Relaxed surfaces of PtTe (R-3m)

Miller indices refer to the conventional cell with roughly a = 4.0 Å, c = 20.0 Å. A slab's termination, or an adsorbate's site, needn't be the most stable one. Unless it was free, the lattice is the bulk crystal's, which may come from another functional.

A (0001) slab with S added as an adsorbate (Pt12STe12), relaxed in RPBE with the first 12 atoms held:
25
Lattice="0 6.8663 0 -5.9464 3.4331 0 0 0 25.0266" pbc="T T F"
Te 0 0 5.612
Te -1.982 3.433 5.612
Te -3.964 6.866 5.612
Pt -3.964 2.289 6.891
Pt 0 2.289 6.891
Pt -1.982 5.722 6.891
Pt -1.982 1.144 8.429
Pt -3.964 4.578 8.429
Pt 0 4.578 8.429
Te 0 0 9.728
Te -1.982 3.433 9.728
Te -3.964 6.866 9.728
Te -3.964 2.289 12.973
Te 0 2.289 13.014
Te -1.982 5.722 12.973
Pt -3.959 4.574 14.265
Pt 0 4.584 14.265
Pt -1.987 8.008 14.265
Pt -2.011 3.45 15.814
Pt 0 6.833 15.814
Pt -3.935 6.883 15.814
Te 0 2.289 17.036
Te -3.964 2.289 17.124
Te -1.982 5.722 17.124
S 0 2.289 19.319

A (0001) slab with S added as an adsorbate (Pt12STe12), relaxed in RPBE with the first 12 atoms held:
25
Lattice="0 6.8663 0 -5.9464 3.4331 0 0 0 25.0266" pbc="T T F"
Te 0 0 5.612
Te -1.982 3.433 5.612
Te -3.964 6.866 5.612
Pt -3.964 2.289 6.891
Pt 0 2.289 6.891
Pt -1.982 5.722 6.891
Pt -1.982 1.144 8.429
Pt -3.964 4.578 8.429
Pt 0 4.578 8.429
Te 0 0 9.728
Te -1.982 3.433 9.728
Te -3.964 6.866 9.728
Te -5.922 5.736 12.949
Te -2.036 5.708 13.026
Te -4.003 9.115 13.026
Pt -1.973 1.15 14.234
Pt -4.007 4.518 14.311
Pt -0.073 4.57 14.311
Pt -3.986 6.854 15.704
Pt -1.998 3.379 15.862
Pt -0.055 6.88 15.862
Te -5.905 5.746 17.107
Te -2.034 5.843 17.186
Te -3.885 9.049 17.186
S -2.799 7.539 18.963

A (0001) slab with CH3 added as an adsorbate (CH3Pt12Te12), relaxed in RPBE with the first 12 atoms held:
28
Lattice="0 6.8663 0 -5.9464 3.4331 0 0 0 25.0266" pbc="T T F"
Te 0 0 5.612
Te -1.982 3.433 5.612
Te -3.964 6.866 5.612
Pt -3.964 2.289 6.891
Pt 0 2.289 6.891
Pt -1.982 5.722 6.891
Pt -1.982 1.144 8.429
Pt -3.964 4.578 8.429
Pt 0 4.578 8.429
Te 0 0 9.728
Te -1.982 3.433 9.728
Te -3.964 6.866 9.728
Te 0 2.289 13.112
Te -3.964 2.289 13.152
Te -1.982 5.722 13.152
Pt -1.977 1.147 14.421
Pt -3.969 4.58 14.421
Pt 0 4.572 14.421
Pt -2.042 3.468 15.975
Pt 0 6.797 15.975
Pt -3.905 6.901 15.975
Te 0 2.289 17.059
Te -3.964 2.289 17.32
Te -1.982 5.722 17.32
C 0 2.289 19.28
H 0 1.245 19.608
H -0.904 2.811 19.608
H -5.042 6.244 19.608

A (0001) slab with H added as an adsorbate (HPt12Te12), relaxed in r2SCAN with the first 12 atoms held:
25
Lattice="0 6.8663 0 -5.9464 3.4331 0 0 0 24.9454" pbc="T T F"
Te 0 0 5.795
Te -1.982 3.433 5.795
Te -3.964 6.866 5.795
Pt -3.964 2.289 7.035
Pt 0 2.289 7.035
Pt -1.982 5.722 7.035
Pt -1.982 1.144 8.528
Pt -3.964 4.578 8.528
Pt 0 4.578 8.528
Te 0 0 9.785
Te -1.982 3.433 9.785
Te -3.964 6.866 9.785
Te -1.993 5.672 12.737
Te -5.909 5.75 12.749
Te -4.009 9.166 12.691
Pt -2.034 8.021 13.909
Pt -3.957 4.547 14.027
Pt -5.939 8.023 14.033
H -1.248 1.136 15.381
Pt -1.953 3.409 15.512
Pt -3.933 6.849 15.488
Pt -5.929 3.426 15.587
Te -1.99 5.644 16.802
Te -3.944 9.134 16.777
Te -5.839 5.792 16.886

A (0001) slab with C added as an adsorbate (CPt12Te12), relaxed in r2SCAN with the first 12 atoms held:
25
Lattice="0 6.8663 0 -5.9464 3.4331 0 0 0 24.9454" pbc="T T F"
Te 0 0 5.795
Te -1.982 3.433 5.795
Te -3.964 6.866 5.795
Pt -3.964 2.289 7.035
Pt 0 2.289 7.035
Pt -1.982 5.722 7.035
Pt -1.982 1.144 8.528
Pt -3.964 4.578 8.528
Pt 0 4.578 8.528
Te 0 0 9.785
Te -1.982 3.433 9.785
Te -3.964 6.866 9.785
Te -3.959 2.286 12.745
Te 0 2.294 12.745
Te -1.987 5.719 12.745
Pt -2.025 1.169 13.998
Pt 0 4.528 13.998
Pt -3.921 4.603 13.998
Pt 0 0 15.204
Pt -1.982 3.433 15.556
Pt -3.964 6.866 15.556
Te -3.968 2.291 16.957
Te 0 2.285 16.957
Te -1.978 5.724 16.957
C 0 0 17.149

A (0001) slab with OH added as an adsorbate (HOPt12Te12), relaxed in r2SCAN with the first 12 atoms held:
26
Lattice="0 6.8663 0 -5.9464 3.4331 0 0 0 24.9454" pbc="T T F"
Te 0 0 5.795
Te -1.982 3.433 5.795
Te -3.964 6.866 5.795
Pt -3.964 2.289 7.035
Pt 0 2.289 7.035
Pt -1.982 5.722 7.035
Pt -1.982 1.144 8.528
Pt -3.964 4.578 8.528
Pt 0 4.578 8.528
Te 0 0 9.785
Te -1.982 3.433 9.785
Te -3.964 6.866 9.785
Te -3.968 2.302 12.798
Te -0.007 2.301 12.754
Te -1.988 5.731 12.798
Pt -1.98 1.157 14.029
Pt -3.98 4.595 14.032
Pt -0.002 4.581 14.029
Pt -2.052 3.482 15.542
Pt -0.005 6.803 15.553
Pt -3.906 6.914 15.554
Te -0.017 2.304 16.497
Te -3.966 2.302 16.859
Te -1.988 5.73 16.86
O -0.201 2.4 18.483
H -5.408 5.364 18.894

A (0001) slab with OH added as an adsorbate (HOPt12Te12), relaxed in r2SCAN with the first 12 atoms held:
26
Lattice="0 6.8663 0 -5.9464 3.4331 0 0 0 24.9454" pbc="T T F"
Te 0 0 5.795
Te -1.982 3.433 5.795
Te -3.964 6.866 5.795
Pt -3.964 2.289 7.035
Pt 0 2.289 7.035
Pt -1.982 5.722 7.035
Pt -1.982 1.144 8.528
Pt -3.964 4.578 8.528
Pt 0 4.578 8.528
Te 0 0 9.785
Te -1.982 3.433 9.785
Te -3.964 6.866 9.785
Te -3.968 2.366 12.732
Te -1.982 5.742 12.714
Te -5.943 5.799 12.732
Pt -1.982 1.194 13.914
Pt -3.994 4.646 14.002
Pt -5.917 8.079 14.002
Pt -1.982 3.475 15.399
Pt -0.026 0.056 15.497
Pt -3.938 6.922 15.497
Te -1.982 5.714 16.727
Te -3.905 2.309 16.752
Te -0.059 2.309 16.752
O -1.982 1.701 18.054
H -1.982 2.186 18.89
